Relaxed structures: Pnma LaGaO3(100) on I-42d CuGaSe2(110)

2 cells of LaGaO3(100) on 2 of CuGaSe2(110), with [010] along [1-10]; the film is strained by +1.8% and +0.2% in the plane and −0.7% along its normal. The learned potential PET-MAD placed the film on the substrate, for up to three pairs of terminations. DFT then relaxed up to 6 Å on each side of the interface, with the rest of the substrate held and the rest of the film rigid, and the same atoms of each slab alone.

The interface (24 Cu, 52 Ga, 28 La, 84 O and 48 Se atoms), relaxed in r2SCAN+rVV10:
236
Lattice="4.6083 6.4309 0 -8.9742 6.4309 0 0 0 56" pbc="T T F"
Se -3.401 2.473 6.915
Se -5.584 8.904 6.915
Se -7.938 5.701 7.257
Se -1.146 5.7 7.257
Ga -5.898 6.819 7.835
Ga 0.893 6.819 7.835
Cu -1.494 3.41 7.86
Cu -3.676 9.841 7.86
Cu -6.474 9.459 9.057
Cu 0.317 9.459 9.057
Se 0.098 2.423 9.269
Se -4.485 5.522 9.265
Se 2.306 5.522 9.265
Ga -2.25 6.434 9.254
Ga 4.541 6.435 9.254
Se -2.085 8.853 9.269
Ga -1.067 3.226 11.225
Se -7.863 5.647 11.245
Se -1.071 5.647 11.245
Cu -5.586 6.423 11.21
Cu 1.205 6.423 11.21
Se -5.537 8.832 11.2
Se 1.254 8.832 11.2
Ga -3.25 9.657 11.225
Cu 0 0 13.204
Se 0.021 2.399 13.219
Ga -4.487 3.215 13.204
Ga 2.304 3.215 13.204
Se -4.448 5.639 13.188
Se 2.343 5.639 13.188
Cu -2.183 6.431 13.204
Se -2.161 8.83 13.219
Se -3.356 2.424 15.197
Cu -1.091 3.215 15.181
Se -1.07 5.615 15.166
Ga -5.579 6.431 15.181
Ga 1.213 6.431 15.181
Se -5.539 8.855 15.197
Cu -3.274 9.646 15.181
Se -3.253 12.045 15.166
Se 0.039 2.424 17.144
Se -2.144 8.855 17.144
Ga 0 0 17.159
Cu -4.487 3.215 17.159
Cu 2.304 3.215 17.159
Se -4.466 5.615 17.175
Se 2.326 5.615 17.175
Ga -2.183 6.431 17.159
Ga -1.091 3.215 19.137
Cu -5.579 6.431 19.137
Cu 1.213 6.431 19.137
Se -5.557 8.83 19.122
Se 1.234 8.83 19.122
Ga -3.274 9.646 19.137
Se -7.843 5.639 19.152
Se -1.052 5.639 19.152
Cu 0 0 21.115
Se 0.021 2.399 21.13
Ga -4.487 3.215 21.115
Ga 2.304 3.215 21.115
Se -4.448 5.639 21.1
Se 2.343 5.639 21.1
Cu -2.183 6.431 21.115
Se -2.161 8.83 21.13
Se -3.356 2.424 23.108
Cu -1.091 3.215 23.093
Se -1.07 5.615 23.078
Ga -5.579 6.431 23.093
Ga 1.213 6.431 23.093
Se -5.539 8.855 23.108
Cu -3.274 9.646 23.093
Se -3.253 12.045 23.078
Se 0.048 2.421 25.041
Se -2.123 8.854 25.034
Cu -4.481 3.238 25.064
Se -4.476 5.625 25.095
Se 2.33 5.598 25.071
Ga -2.187 6.423 25.079
Cu -6.669 9.639 25.07
Ga -4.364 12.855 25.081
Ga -1.076 3.222 27.026
Cu 1.195 6.386 27.015
Se -5.533 8.79 27.007
Se 1.261 8.784 26.985
Ga -3.269 9.655 27.001
Se -7.871 5.646 27.097
Se -1.075 5.644 27.089
Cu -5.588 6.38 27.095
Ga 0.134 9.617 28.923
Ga -6.539 9.806 28.924
Se 0.109 2.42 29
Se 2.23 5.737 29.044
Se -2.199 8.838 29.005
Se -4.493 5.585 29.059
Cu -2.245 6.403 29.11
Cu 4.518 6.422 29.113
O 0.879 8.947 30.528
O -5.764 9.161 30.527
O -1.113 5.812 30.721
O -3.447 12.032 30.716
La -1.462 3.516 31.506
La -6.017 6.7 31.489
La 0.89 6.628 31.773
La -3.566 9.879 31.781
Ga 2.093 3.426 31.906
Ga 4.336 6.533 31.852
Ga -2.379 6.624 31.863
Ga -0.137 9.781 31.907
O 1.09 1.672 31.963
O -3.359 4.809 32.035
O -1.581 8.439 31.995
O 2.921 5.188 32.062
O -1.492 1.343 32.687
O 0.54 4.207 32.714
O -5.984 4.569 32.712
O -3.943 7.389 32.683
O -1.373 6.118 33.423
O 0.702 8.906 33.351
O -5.821 9.285 33.353
O -3.792 12.224 33.416
La 0.915 1.756 34.382
Ga -6.969 4.994 34.444
La -3.547 4.982 34.403
O 1.248 6.395 34.419
Ga -4.655 8.192 34.426
Ga 2.132 8.186 34.427
O -3.253 9.63 34.383
O -1.565 3.541 34.497
Ga -0.174 4.997 34.45
O -6.05 6.767 34.521
La 3.242 4.97 34.614
La -1.261 8.197 34.612
O -1.071 1.061 35.614
O 0.942 3.872 35.613
O -5.562 4.277 35.615
O -3.532 7.102 35.609
O -0.999 5.867 36.034
O 1.015 8.705 36.006
O -5.484 9.101 36.007
O -3.464 11.909 36.031
La -1.295 3.354 37.066
O 2.925 5.191 37.137
La -5.782 6.57 37.066
O -1.562 8.407 37.137
Ga 2.069 3.378 37.182
O -3.274 4.78 37.225
Ga -2.418 6.593 37.182
Ga 4.373 6.593 37.181
O -7.761 7.995 37.225
Ga -0.114 9.808 37.181
La 0.949 6.619 37.297
La -3.538 9.834 37.297
O -1.303 1.282 38.396
O 0.659 4.032 38.396
O -5.79 4.498 38.396
O -3.828 7.247 38.396
O -1.243 6.106 38.694
O 0.719 8.853 38.691
O -5.731 9.321 38.694
O -3.768 12.068 38.691
La 0.887 1.796 39.795
La -3.6 5.011 39.795
Ga -0.175 4.985 39.908
O 1.274 6.387 39.863
Ga -4.662 8.2 39.908
Ga 2.13 8.201 39.907
O -3.213 9.602 39.863
Ga -2.357 11.417 39.907
O -1.623 3.583 39.952
La 3.253 4.961 40.024
O -6.11 6.799 39.952
La -1.234 8.177 40.024
O -1.069 1.121 41.126
O 0.895 3.867 41.124
O -5.556 4.337 41.126
O -3.592 7.082 41.124
O -1.005 5.942 41.419
O 0.952 8.69 41.417
O -5.493 9.157 41.419
O -3.535 11.906 41.417
La -1.295 3.354 42.521
La -5.782 6.57 42.521
Ga 2.069 3.378 42.636
O 2.925 5.191 42.592
Ga -2.418 6.593 42.636
Ga 4.373 6.593 42.636
O -1.562 8.407 42.592
Ga -0.114 9.808 42.636
O -3.274 4.78 42.679
O -7.761 7.995 42.679
La 0.949 6.619 42.751
La -3.538 9.834 42.751
O -1.303 1.282 43.85
O 0.659 4.032 43.851
O -5.79 4.498 43.85
O -3.828 7.247 43.851
O -1.233 6.099 44.166
O 0.74 8.845 44.162
O -5.72 9.314 44.166
O -3.747 12.061 44.162
La 0.916 1.774 45.203
La -3.571 4.99 45.203
Ga -2.467 1.779 45.392
O -1.616 3.583 45.404
Ga -6.954 4.994 45.392
Ga -0.179 4.973 45.391
O 1.258 6.394 45.404
O -6.103 6.798 45.404
Ga -4.666 8.189 45.391
O -3.229 9.61 45.404
La 3.3 4.932 45.537
La -1.187 8.147 45.537
O -1.017 1.063 46.447
O 0.966 3.83 46.447
O -5.504 4.278 46.447
O -3.521 7.046 46.447
O -1.008 5.872 47.025
O 1.02 8.705 47.025
O -5.495 9.087 47.025
O -3.468 11.92 47.025
Ga -0.28 0.303 48.025
La -1.253 3.33 48.035
Ga 1.923 3.38 48.025
Ga -4.767 3.519 48.025
O 3.068 5.094 48.002
La -5.74 6.545 48.035
Ga -2.564 6.596 48.025
O -1.419 8.309 48.002
O -3.225 4.742 48.161
La 1.141 6.479 48.247
O -7.712 7.957 48.161
La -3.346 9.694 48.247
O -1.551 1.218 49.079
O 0.643 4.284 49.08
O -6.039 4.434 49.079
O -3.844 7.499 49.08

The strained slab of Pnma LaGaO3(100) alone (28 Ga, 28 La and 84 O atoms), relaxed in r2SCAN+rVV10:
140
Lattice="4.6083 6.4309 0 -8.9742 6.4309 0 0 0 32" pbc="T T F"
O -0.985 5.675 6.851
O 1.213 8.742 6.851
O -5.473 8.89 6.851
O -3.274 11.957 6.851
La -1.454 3.465 7.654
La -5.941 6.681 7.654
O 2.906 5.208 7.768
O -1.581 8.422 7.769
O 1.074 1.654 7.899
Ga 2.223 3.357 7.894
O -3.413 4.869 7.899
Ga 4.438 6.448 7.893
Ga -2.264 6.572 7.893
La 0.927 6.624 7.881
Ga -0.048 9.664 7.893
La -3.56 9.84 7.881
O -1.371 1.25 8.864
O 0.67 4.1 8.863
O -5.858 4.466 8.864
O -3.817 7.316 8.863
O -1.321 6.123 9.483
O 0.679 8.915 9.484
O -5.807 9.34 9.484
O -3.809 12.129 9.484
La 0.871 1.798 10.383
La -3.616 5.014 10.383
O -1.586 3.559 10.494
Ga -0.161 4.983 10.524
O 1.268 6.383 10.499
O -6.073 6.776 10.494
Ga -4.648 8.198 10.524
Ga 2.134 8.185 10.522
O -3.219 9.598 10.499
Ga -2.354 11.4 10.522
La 3.224 4.978 10.711
La -1.263 8.193 10.71
O -1.064 1.089 11.711
O 0.921 3.857 11.708
O -5.551 4.305 11.711
O -3.567 7.072 11.708
O -0.989 5.88 12.1
O 1.018 8.685 12.099
O -5.476 9.095 12.1
O -3.47 11.9 12.1
La -1.291 3.348 13.147
La -5.778 6.563 13.147
O 2.929 5.185 13.218
O -1.558 8.4 13.218
Ga 2.073 3.371 13.262
O -3.27 4.774 13.305
Ga -2.414 6.587 13.262
Ga 4.377 6.587 13.262
O -7.757 7.989 13.305
Ga -0.11 9.802 13.262
La 0.953 6.613 13.377
La -3.534 9.828 13.377
O -1.299 1.276 14.476
O 0.662 4.025 14.476
O -5.786 4.492 14.476
O -3.825 7.241 14.476
O -1.24 6.099 14.774
O 0.723 8.847 14.772
O -5.727 9.315 14.774
O -3.764 12.062 14.772
La 0.891 1.79 15.876
La -3.596 5.005 15.876
O 1.278 6.381 15.943
O -3.209 9.596 15.943
O -1.619 3.577 16.032
Ga -0.171 4.979 15.989
O -6.106 6.793 16.032
Ga -4.658 8.194 15.989
Ga 2.134 8.195 15.988
Ga -2.353 11.41 15.988
La 3.257 4.955 16.105
La -1.23 8.171 16.105
O -1.065 1.115 17.207
O 0.899 3.86 17.205
O -5.552 4.331 17.207
O -3.589 7.076 17.205
O -1.002 5.935 17.5
O 0.956 8.684 17.497
O -5.489 9.151 17.5
O -3.531 11.899 17.497
La -1.291 3.348 18.601
La -5.778 6.563 18.601
Ga 2.073 3.371 18.717
O 2.929 5.185 18.672
Ga -2.414 6.587 18.717
Ga 4.377 6.587 18.716
O -1.558 8.4 18.672
Ga -0.11 9.802 18.716
O -3.27 4.774 18.76
La 0.953 6.613 18.832
O -7.757 7.989 18.76
La -3.534 9.828 18.832
O -1.299 1.276 19.931
O 0.662 4.025 19.931
O -5.786 4.492 19.931
O -3.825 7.241 19.931
O -1.23 6.093 20.247
O 0.744 8.839 20.242
O -5.717 9.308 20.247
O -3.743 12.055 20.242
La 0.92 1.768 21.283
La -3.567 4.984 21.283
Ga -2.463 1.773 21.472
O -1.612 3.577 21.485
Ga -6.95 4.988 21.472
Ga -0.176 4.967 21.471
O 1.262 6.388 21.484
O -6.099 6.792 21.485
Ga -4.663 8.183 21.471
O -3.225 9.603 21.484
La 3.304 4.926 21.617
La -1.183 8.141 21.617
O -1.013 1.056 22.527
O 0.97 3.824 22.527
O -5.5 4.272 22.527
O -3.517 7.04 22.527
O -1.005 5.865 23.105
O 1.023 8.699 23.105
O -5.492 9.081 23.105
O -3.464 11.914 23.105
Ga -0.276 0.297 24.105
La -1.249 3.323 24.116
Ga 1.927 3.374 24.105
Ga -4.763 3.513 24.105
O 3.072 5.088 24.082
La -5.736 6.539 24.116
Ga -2.561 6.589 24.105
O -1.415 8.303 24.082
O -3.221 4.736 24.242
O -7.708 7.951 24.242
La 1.145 6.473 24.327
La -3.342 9.688 24.327
O -1.548 1.212 25.159
O 0.647 4.277 25.16
O -6.035 4.427 25.159
O -3.84 7.493 25.16

The interface (24 Cu, 52 Ga, 28 La, 84 O and 48 Se atoms), relaxed in r2SCAN+rVV10:
236
Lattice="4.6083 6.4309 0 -8.9742 6.4309 0 0 0 56" pbc="T T F"
Se -3.401 2.473 6.798
Se -5.584 8.904 6.798
Se -7.938 5.701 7.14
Se -1.146 5.7 7.14
Cu -1.494 3.41 7.743
Ga -5.898 6.819 7.718
Ga 0.893 6.819 7.718
Cu -3.676 9.841 7.743
Cu -6.474 9.459 8.94
Cu 0.317 9.459 8.94
Se -4.485 5.522 9.148
Se 2.306 5.522 9.148
Ga -2.25 6.434 9.137
Ga 4.541 6.435 9.137
Se 0.098 2.423 9.152
Se -2.085 8.853 9.152
Ga -1.067 3.226 11.108
Se -7.863 5.647 11.128
Se -1.071 5.647 11.128
Cu -5.586 6.423 11.093
Cu 1.205 6.423 11.093
Se -5.537 8.832 11.084
Se 1.254 8.832 11.084
Ga -3.25 9.657 11.108
Cu 0 0 13.087
Se 0.021 2.399 13.102
Ga -4.487 3.215 13.087
Ga 2.304 3.215 13.087
Se -4.448 5.639 13.071
Se 2.343 5.639 13.071
Cu -2.183 6.431 13.087
Se -2.161 8.83 13.102
Se -1.07 5.615 15.049
Se -3.253 12.045 15.049
Se -3.356 2.424 15.08
Cu -1.091 3.215 15.064
Ga -5.579 6.431 15.064
Ga 1.213 6.431 15.064
Se -5.539 8.855 15.08
Cu -3.274 9.646 15.064
Ga 0 0 17.042
Se 0.039 2.424 17.027
Cu -4.487 3.215 17.042
Cu 2.304 3.215 17.042
Ga -2.183 6.431 17.042
Se -2.144 8.855 17.027
Se -4.466 5.615 17.058
Se 2.326 5.615 17.058
Ga -1.091 3.215 19.02
Se -7.843 5.639 19.035
Se -1.052 5.639 19.035
Cu -5.579 6.431 19.02
Cu 1.213 6.431 19.02
Se -5.557 8.83 19.005
Se 1.234 8.83 19.005
Ga -3.274 9.646 19.02
Cu 0 0 20.998
Se 0.021 2.399 21.013
Ga -4.487 3.215 20.998
Ga 2.304 3.215 20.998
Se -4.448 5.639 20.983
Se 2.343 5.639 20.983
Cu -2.183 6.431 20.998
Se -2.161 8.83 21.013
Se -3.356 2.424 22.991
Cu -1.091 3.215 22.976
Se -1.07 5.615 22.961
Ga -5.579 6.431 22.976
Ga 1.213 6.431 22.976
Se -5.539 8.855 22.991
Cu -3.274 9.646 22.976
Se -3.253 12.045 22.961
Cu 2.181 3.324 24.841
Ga -0.012 0.022 24.932
Se -4.396 5.509 24.891
Se -2.048 8.82 24.87
Se -0.031 2.439 24.953
Se 2.296 5.695 25.018
Ga -2.147 6.4 24.982
Cu 0.253 9.516 25.155
Cu -5.542 6.454 26.715
Se -5.582 8.823 26.685
Ga -3.323 9.587 26.743
Se -7.774 5.585 26.868
Ga -1.117 3.231 26.995
Se -0.971 5.644 26.967
Cu 1.296 6.484 27.102
Se -3.423 2.473 27.313
Cu 4.281 6.483 28.412
Se 0.183 2.328 28.838
Se -4.376 6.074 28.757
Se -2.317 8.76 28.775
Ga -6.454 9.496 28.798
Ga -5.075 3.852 28.926
Se 2.318 5.414 29.003
Cu -2.011 6.264 29.104
O -5.629 8.889 30.403
O -0.903 5.551 30.601
O -5.659 4.155 30.785
O -1.462 1.129 31.067
La -5.398 6.591 31.646
La -0.964 3.335 31.673
La 1.211 6.577 31.687
La -3.178 9.85 31.738
Ga -2 6.467 31.809
Ga -6.504 9.729 31.836
Ga -0.084 0.206 31.929
O -0.684 8.028 31.902
O 1.014 1.863 31.956
Ga -4.476 3.37 32.008
O -3.437 5.054 31.993
O -5.146 11.218 31.975
O -7.388 5.736 32.696
O -3.269 7.622 32.727
O 1.236 4.377 32.839
O -2.969 2.574 32.918
O -5.643 8.786 33.205
O -1.192 5.721 33.347
O -0.879 10.206 33.515
O 3.774 6.991 33.627
O -3.446 9.918 34.429
Ga -2.137 1.662 34.508
O -0.744 3.142 34.498
Ga -6.641 4.9 34.496
La -3.211 4.898 34.489
Ga 0.141 4.932 34.488
O -5.215 6.333 34.48
O 1.094 6.675 34.491
La -7.714 8.141 34.455
Ga -4.343 8.143 34.462
La -0.914 8.055 34.577
La -5.437 11.3 34.586
O -7.764 6.008 35.64
O -3.285 2.78 35.675
O 1.425 4.268 35.83
O -3.05 7.497 35.798
O -5.62 8.687 35.838
O -1.13 5.461 35.88
O 3.261 7.253 36.138
O -1.229 10.462 36.109
La -1.023 3.286 37.111
La -5.511 6.501 37.111
Ga -4.387 3.264 37.226
Ga -8.874 6.479 37.226
Ga -2.083 6.479 37.226
O -0.64 7.872 37.182
Ga -6.57 9.694 37.226
O -5.128 11.088 37.182
O 0.963 1.87 37.269
O -3.524 5.085 37.269
La 1.347 6.46 37.341
La -3.14 9.675 37.341
O -2.983 2.612 38.44
O -1.01 5.354 38.44
O -7.47 5.828 38.44
O -5.497 8.569 38.44
O 1.566 4.219 38.738
O 3.536 6.961 38.736
O -2.922 7.434 38.738
O -0.951 10.176 38.736
La -3.2 4.851 39.84
La -7.687 8.067 39.84
O 1.023 6.693 39.907
O -3.464 9.909 39.907
Ga -2.143 1.656 39.952
O -0.701 3.049 39.996
Ga -6.63 4.871 39.952
Ga 0.161 4.871 39.952
O -5.188 6.265 39.996
Ga -4.326 8.086 39.952
La -0.963 8.109 40.069
La -5.45 11.325 40.069
O -3.21 2.782 41.171
O -1.242 5.524 41.169
O -7.697 5.998 41.171
O -5.729 8.739 41.169
O 1.334 4.392 41.464
O 3.307 7.128 41.461
O -3.153 7.607 41.464
O -1.18 10.344 41.461
La -1.023 3.286 42.565
La -5.511 6.501 42.565
O -0.64 7.872 42.636
O -5.128 11.088 42.636
O 0.963 1.87 42.724
Ga -4.387 3.264 42.68
O -3.524 5.085 42.724
Ga -8.874 6.479 42.68
Ga -2.083 6.479 42.681
Ga -6.57 9.694 42.681
La 1.347 6.46 42.796
La -3.14 9.675 42.796
O -2.983 2.612 43.895
O -1.01 5.354 43.895
O -7.47 5.828 43.895
O -5.497 8.569 43.895
O 1.526 4.26 44.08
O -2.961 7.476 44.08
O 3.523 6.935 44.238
O -0.964 10.151 44.238
Ga -2.163 1.669 45.378
Ga 0.156 4.818 45.398
Ga -6.65 4.884 45.378
La -3.144 4.913 45.358
Ga -4.331 8.034 45.398
La -7.631 8.129 45.358
O -0.718 2.965 45.457
O -5.205 6.181 45.457
O 1.069 6.668 45.451
La -0.974 8.089 45.533
O -3.418 9.883 45.451
La -5.461 11.304 45.533
O -3.333 2.74 46.499
O -7.82 5.955 46.499
O 1.482 4.136 46.58
O -3.005 7.352 46.58
O -1.056 5.367 46.773
O -5.543 8.582 46.773
O 3.341 7.143 47.264
O -1.146 10.359 47.264
Ga -4.214 3.237 48.122
La -1.072 3.243 48.098
Ga -8.701 6.452 48.122
La -5.56 6.459 48.098
O 1.114 1.804 48.183
Ga 2.05 3.457 48.225
O -3.373 5.02 48.183
La 1.129 6.494 48.181
Ga -2.437 6.673 48.225
O -0.883 7.727 48.226
La -3.358 9.71 48.181
O -5.37 10.943 48.226
O -3.009 2.304 49.146
O -7.496 5.519 49.146
O 0.725 4.427 49.174
O -3.762 7.643 49.174

The strained slab of Pnma LaGaO3(100) alone (28 Ga, 28 La and 84 O atoms), relaxed in r2SCAN+rVV10:
140
Lattice="4.6083 6.4309 0 -8.9742 6.4309 0 0 0 32" pbc="T T F"
O -0.585 5.423 6.812
O -5.072 8.639 6.812
O -1.322 1.07 6.851
O -5.809 4.286 6.851
O 1.146 1.879 7.835
La -0.878 3.316 7.776
O -3.341 5.095 7.835
Ga -1.848 6.392 7.833
La -5.365 6.531 7.776
La 1.349 6.571 7.797
O -0.729 8.019 7.829
Ga -6.335 9.607 7.833
La -3.138 9.786 7.797
O -5.216 11.234 7.829
Ga -0.038 0.192 7.88
Ga -4.525 3.408 7.88
O -2.992 2.559 8.801
O -7.48 5.774 8.8
O 1.318 4.352 8.933
O -3.169 7.568 8.933
O -1.182 5.696 9.432
O -5.669 8.912 9.432
O 3.703 7.027 9.518
O -0.784 10.242 9.518
Ga -2.131 1.673 10.53
O -0.734 3.117 10.477
Ga -6.619 4.888 10.53
La -3.2 4.913 10.494
Ga 0.184 4.922 10.515
O -5.221 6.333 10.477
O 1.094 6.707 10.483
La -7.687 8.128 10.494
Ga -4.303 8.137 10.515
O -3.393 9.922 10.483
La -0.93 8.079 10.574
La -5.417 11.294 10.574
O -3.251 2.794 11.678
O -7.738 6.009 11.678
O 1.455 4.266 11.855
O -1.095 5.425 11.923
O -3.032 7.481 11.855
O -5.582 8.64 11.923
O 3.29 7.228 12.123
O -1.197 10.444 12.123
La -1.004 3.279 13.139
La -5.491 6.495 13.139
O -0.621 7.866 13.21
O -5.108 11.081 13.21
O 0.982 1.863 13.298
Ga -4.368 3.257 13.254
O -3.505 5.079 13.298
Ga -8.855 6.473 13.254
Ga -2.063 6.473 13.255
Ga -6.55 9.688 13.255
La 1.366 6.454 13.37
La -3.121 9.669 13.37
O -2.963 2.606 14.469
O -0.991 5.347 14.469
O -7.451 5.821 14.469
O -5.478 8.562 14.469
O 1.585 4.213 14.767
O 3.555 6.954 14.764
O -2.902 7.428 14.767
O -0.932 10.17 14.764
La -3.181 4.845 15.868
O 1.042 6.687 15.936
La -7.668 8.06 15.868
O -3.445 9.902 15.936
Ga -2.124 1.649 15.98
O -0.682 3.043 16.024
Ga -6.611 4.865 15.98
Ga 0.18 4.864 15.981
O -5.169 6.258 16.024
Ga -4.307 8.08 15.981
La -0.944 8.103 16.097
La -5.431 11.318 16.097
O -3.191 2.776 17.199
O -1.223 5.517 17.197
O -7.678 5.991 17.199
O -5.71 8.733 17.197
O 1.353 4.385 17.492
O 3.326 7.122 17.49
O -3.134 7.601 17.492
O -1.161 10.338 17.49
La -1.004 3.279 18.593
La -5.491 6.495 18.593
Ga -4.368 3.257 18.709
Ga -8.855 6.473 18.709
Ga -2.063 6.473 18.709
O -0.621 7.866 18.665
Ga -6.55 9.688 18.709
O -5.108 11.081 18.665
O 0.982 1.863 18.752
O -3.505 5.079 18.752
La 1.366 6.454 18.824
La -3.121 9.669 18.824
O -2.963 2.606 19.923
O -0.991 5.347 19.923
O -7.451 5.821 19.923
O -5.478 8.562 19.923
O 1.546 4.254 20.108
O -2.941 7.469 20.108
O 3.542 6.929 20.267
O -0.945 10.144 20.267
Ga -2.143 1.663 21.407
Ga 0.175 4.812 21.426
Ga -6.631 4.878 21.407
La -3.125 4.907 21.386
Ga -4.312 8.027 21.426
La -7.612 8.122 21.386
O -0.699 2.959 21.485
O -5.186 6.174 21.485
O 1.088 6.661 21.479
O -3.399 9.877 21.479
La -0.954 8.082 21.561
La -5.441 11.298 21.561
O -3.314 2.733 22.527
O -7.801 5.949 22.527
O 1.501 4.13 22.608
O -2.986 7.345 22.608
O -1.036 5.36 22.801
O -5.523 8.576 22.801
O 3.361 7.137 23.292
O -1.127 10.352 23.292
La -1.053 3.237 24.126
La -5.54 6.452 24.126
O 1.133 1.798 24.212
Ga -4.195 3.231 24.15
O -3.354 5.013 24.212
Ga -8.682 6.446 24.15
La 1.148 6.488 24.209
La -3.339 9.703 24.209
Ga 2.069 3.451 24.254
Ga -2.418 6.666 24.254
O -0.864 7.721 24.255
O -5.351 10.936 24.255
O -2.989 2.297 25.174
O 0.744 4.421 25.203
O -7.477 5.513 25.174
O -3.743 7.636 25.203
